Relaxed structures: Fm-3m CaO(100) on Cmcm La3TaO7(100)

5 cells of CaO(100) on 1 of La3TaO7(100), with [031] along [010]; the film is strained by +2.2% and −0.7% in the plane and −0.1% along its normal. The learned potential PET-MAD placed the film on the substrate, for up to three pairs of terminations. DFT then relaxed up to 6 Å on each side of the interface, with the rest of the substrate held and the rest of the film rigid, and the same atoms of each slab alone.

The interface (40 Ca, 24 La, 96 O and 8 Ta atoms), relaxed in r2SCAN+rVV10:
168
Lattice="7.5291 0 0 0 7.7489 0 0 0 53.76" pbc="T T F"
La 6.269 1.939 6.811
La 1.255 5.812 6.807
O 4.249 1.937 7.408
O 3.27 5.81 7.411
O 1.351 0.164 7.706
O 1.344 3.712 7.702
O 6.177 4.042 7.706
O 6.182 7.585 7.699
La 3.759 3.874 8.788
La 3.766 7.748 8.785
O 7.055 1.938 9.145
O 0.473 5.813 9.138
Ta 0.001 0.001 9.16
Ta 7.528 3.874 9.161
O 3.924 1.936 10.349
O 3.607 5.812 10.35
O 1.399 0.277 10.486
O 1.405 3.6 10.482
O 6.13 4.15 10.487
O 6.126 7.472 10.481
La 5.926 1.936 11.569
La 1.604 5.811 11.571
La 2.258 1.937 12.058
La 5.271 5.812 12.058
O 0.193 1.937 13.141
O 7.337 5.812 13.141
O 5.162 0.267 13.2
O 5.162 3.608 13.2
O 2.367 4.141 13.2
O 2.367 7.482 13.2
La 0 0 14.591
Ta 3.765 0 14.591
O 3.276 1.937 14.591
La 0 3.875 14.591
Ta 3.765 3.875 14.591
O 4.253 5.812 14.591
O 5.162 0.267 15.983
O 0.193 1.937 16.042
O 5.162 3.608 15.983
O 2.367 4.141 15.983
O 7.337 5.812 16.042
O 2.367 7.482 15.983
La 2.258 1.937 17.125
La 5.271 5.812 17.125
La 6.022 1.937 17.643
La 1.507 5.812 17.643
O 3.957 1.937 18.726
O 3.572 5.812 18.726
O 1.397 0.267 18.785
O 1.397 3.608 18.785
O 6.132 4.141 18.785
O 6.132 7.482 18.785
Ta 0 0 20.177
La 3.765 0 20.177
O 7.041 1.937 20.177
Ta 0 3.875 20.177
La 3.765 3.875 20.177
O 0.488 5.812 20.177
O 1.397 0.267 21.568
O 3.957 1.937 21.627
O 1.397 3.608 21.568
O 6.132 4.141 21.568
O 3.572 5.812 21.627
O 6.132 7.482 21.568
La 6.022 1.937 22.71
La 1.507 5.812 22.71
La 2.125 1.956 23.185
La 5.448 5.813 23.157
O 4.745 3.568 23.86
O 4.877 0.302 24.029
O 2.06 4.127 24.412
O 2.096 7.514 24.376
O 0.051 1.919 24.611
O 7.292 5.862 24.617
O 4.13 5.81 25.331
Ta 3.727 3.855 25.429
O 3.218 1.926 25.5
Ta 3.683 7.721 25.451
La 0.113 0.026 26.165
La 0.197 3.916 26.206
O 5.229 3.656 26.669
O 5.061 0.217 26.913
O 2.689 4.137 27.142
O 2.494 7.454 27.12
O 0.749 1.999 27.729
O 6.976 5.734 27.751
La 4.728 5.766 27.775
La 2.999 1.893 27.906
Ca 0.549 2.293 30.108
Ca 6.905 5.381 30.155
O 4.46 6.149 30.173
Ca 2.117 6.906 30.199
Ca 5.32 0.734 30.326
O 2.994 1.508 30.253
O 5.89 3.062 30.348
O 1.511 4.598 30.405
O 7.483 7.717 30.412
Ca 3.701 3.869 30.478
O 5.208 0.723 32.634
Ca 2.93 1.488 32.65
O 2.238 6.942 32.619
O 0.705 2.283 32.662
Ca 6.005 3.074 32.668
O 3.721 3.844 32.691
Ca 1.431 4.6 32.681
O 6.721 5.386 32.655
Ca 4.49 6.178 32.655
Ca 7.501 7.709 32.671
Ca 5.224 0.736 35.041
O 2.966 1.511 35.041
Ca 0.707 2.286 35.041
O 5.977 3.061 35.041
Ca 3.718 3.836 35.041
O 1.46 4.61 35.041
Ca 6.73 5.385 35.041
O 4.471 6.16 35.041
Ca 2.213 6.935 35.041
O 7.483 7.71 35.041
O 5.224 0.736 37.434
Ca 2.966 1.511 37.434
O 0.707 2.286 37.434
Ca 5.977 3.061 37.434
O 3.718 3.836 37.434
Ca 1.46 4.61 37.434
O 6.73 5.385 37.434
Ca 4.471 6.16 37.434
O 2.213 6.935 37.434
Ca 7.483 7.71 37.434
Ca 5.224 0.736 39.828
O 2.966 1.511 39.828
Ca 0.707 2.286 39.828
O 5.977 3.061 39.828
Ca 3.718 3.836 39.828
O 1.46 4.61 39.828
Ca 6.73 5.385 39.828
O 4.471 6.16 39.828
Ca 2.213 6.935 39.828
O 7.483 7.71 39.828
O 5.224 0.736 42.221
Ca 2.966 1.511 42.221
O 0.707 2.286 42.221
Ca 5.977 3.061 42.221
O 3.718 3.836 42.221
Ca 1.46 4.61 42.221
O 6.73 5.385 42.221
Ca 4.471 6.16 42.221
O 2.213 6.935 42.221
Ca 7.483 7.71 42.221
Ca 5.226 0.736 44.604
O 2.965 1.51 44.595
Ca 0.708 2.286 44.604
O 5.976 3.06 44.595
Ca 3.72 3.836 44.604
O 1.459 4.609 44.595
Ca 6.731 5.386 44.604
O 4.471 6.159 44.595
Ca 2.214 6.935 44.604
O 7.482 7.709 44.595
O 5.224 0.733 46.93
O 0.706 2.283 46.93
O 3.718 3.833 46.93
O 6.73 5.382 46.93
O 2.212 6.932 46.93
Ca 2.967 1.508 46.958
Ca 5.979 3.058 46.958
Ca 1.461 4.608 46.958
Ca 4.473 6.158 46.958
Ca 7.485 7.708 46.958

The strained slab of Fm-3m CaO(100) alone (40 Ca and 40 O atoms), relaxed in r2SCAN+rVV10:
80
Lattice="7.5291 0 0 0 7.7489 0 0 0 30.24" pbc="T T F"
Ca 5.224 0.733 6.802
O 2.965 1.508 6.822
Ca 0.707 2.283 6.802
O 5.977 3.058 6.822
Ca 3.719 3.833 6.802
O 1.459 4.608 6.822
Ca 6.73 5.383 6.802
O 4.471 6.158 6.822
Ca 2.213 6.932 6.802
O 7.483 7.707 6.822
O 5.224 0.734 9.142
O 0.707 2.284 9.142
O 3.718 3.833 9.142
O 6.73 5.383 9.142
O 2.212 6.933 9.142
Ca 2.965 1.509 9.152
Ca 5.977 3.058 9.152
Ca 1.46 4.608 9.152
Ca 4.471 6.158 9.152
Ca 7.483 7.708 9.152
Ca 5.224 0.734 11.53
O 2.965 1.509 11.53
Ca 0.707 2.284 11.53
O 5.977 3.059 11.53
Ca 3.718 3.834 11.53
O 1.46 4.609 11.53
Ca 6.73 5.384 11.53
O 4.471 6.159 11.53
Ca 2.212 6.933 11.53
O 7.483 7.708 11.53
O 5.224 0.734 13.924
Ca 2.965 1.509 13.924
O 0.707 2.284 13.924
Ca 5.977 3.059 13.924
O 3.718 3.834 13.924
Ca 1.46 4.609 13.924
O 6.73 5.384 13.924
Ca 4.471 6.159 13.924
O 2.212 6.933 13.924
Ca 7.483 7.708 13.924
Ca 5.224 0.734 16.317
O 2.965 1.509 16.317
Ca 0.707 2.284 16.317
O 5.977 3.059 16.317
Ca 3.718 3.834 16.317
O 1.46 4.609 16.317
Ca 6.73 5.384 16.317
O 4.471 6.159 16.317
Ca 2.212 6.933 16.317
O 7.483 7.708 16.317
O 5.224 0.734 18.71
Ca 2.965 1.509 18.71
O 0.707 2.284 18.71
Ca 5.977 3.059 18.71
O 3.718 3.834 18.71
Ca 1.46 4.609 18.71
O 6.73 5.384 18.71
Ca 4.471 6.159 18.71
O 2.212 6.933 18.71
Ca 7.483 7.708 18.71
Ca 5.226 0.735 21.094
O 2.965 1.508 21.085
Ca 0.708 2.284 21.094
O 5.976 3.058 21.085
Ca 3.72 3.834 21.094
O 1.459 4.608 21.085
Ca 6.731 5.384 21.094
O 4.47 6.158 21.085
Ca 2.214 6.934 21.094
O 7.482 7.707 21.085
O 5.224 0.731 23.42
Ca 2.967 1.507 23.447
O 0.706 2.281 23.42
Ca 5.979 3.057 23.447
O 3.718 3.831 23.42
Ca 1.461 4.606 23.447
O 6.729 5.381 23.42
Ca 4.473 6.156 23.447
O 2.212 6.931 23.42
Ca 7.484 7.706 23.447
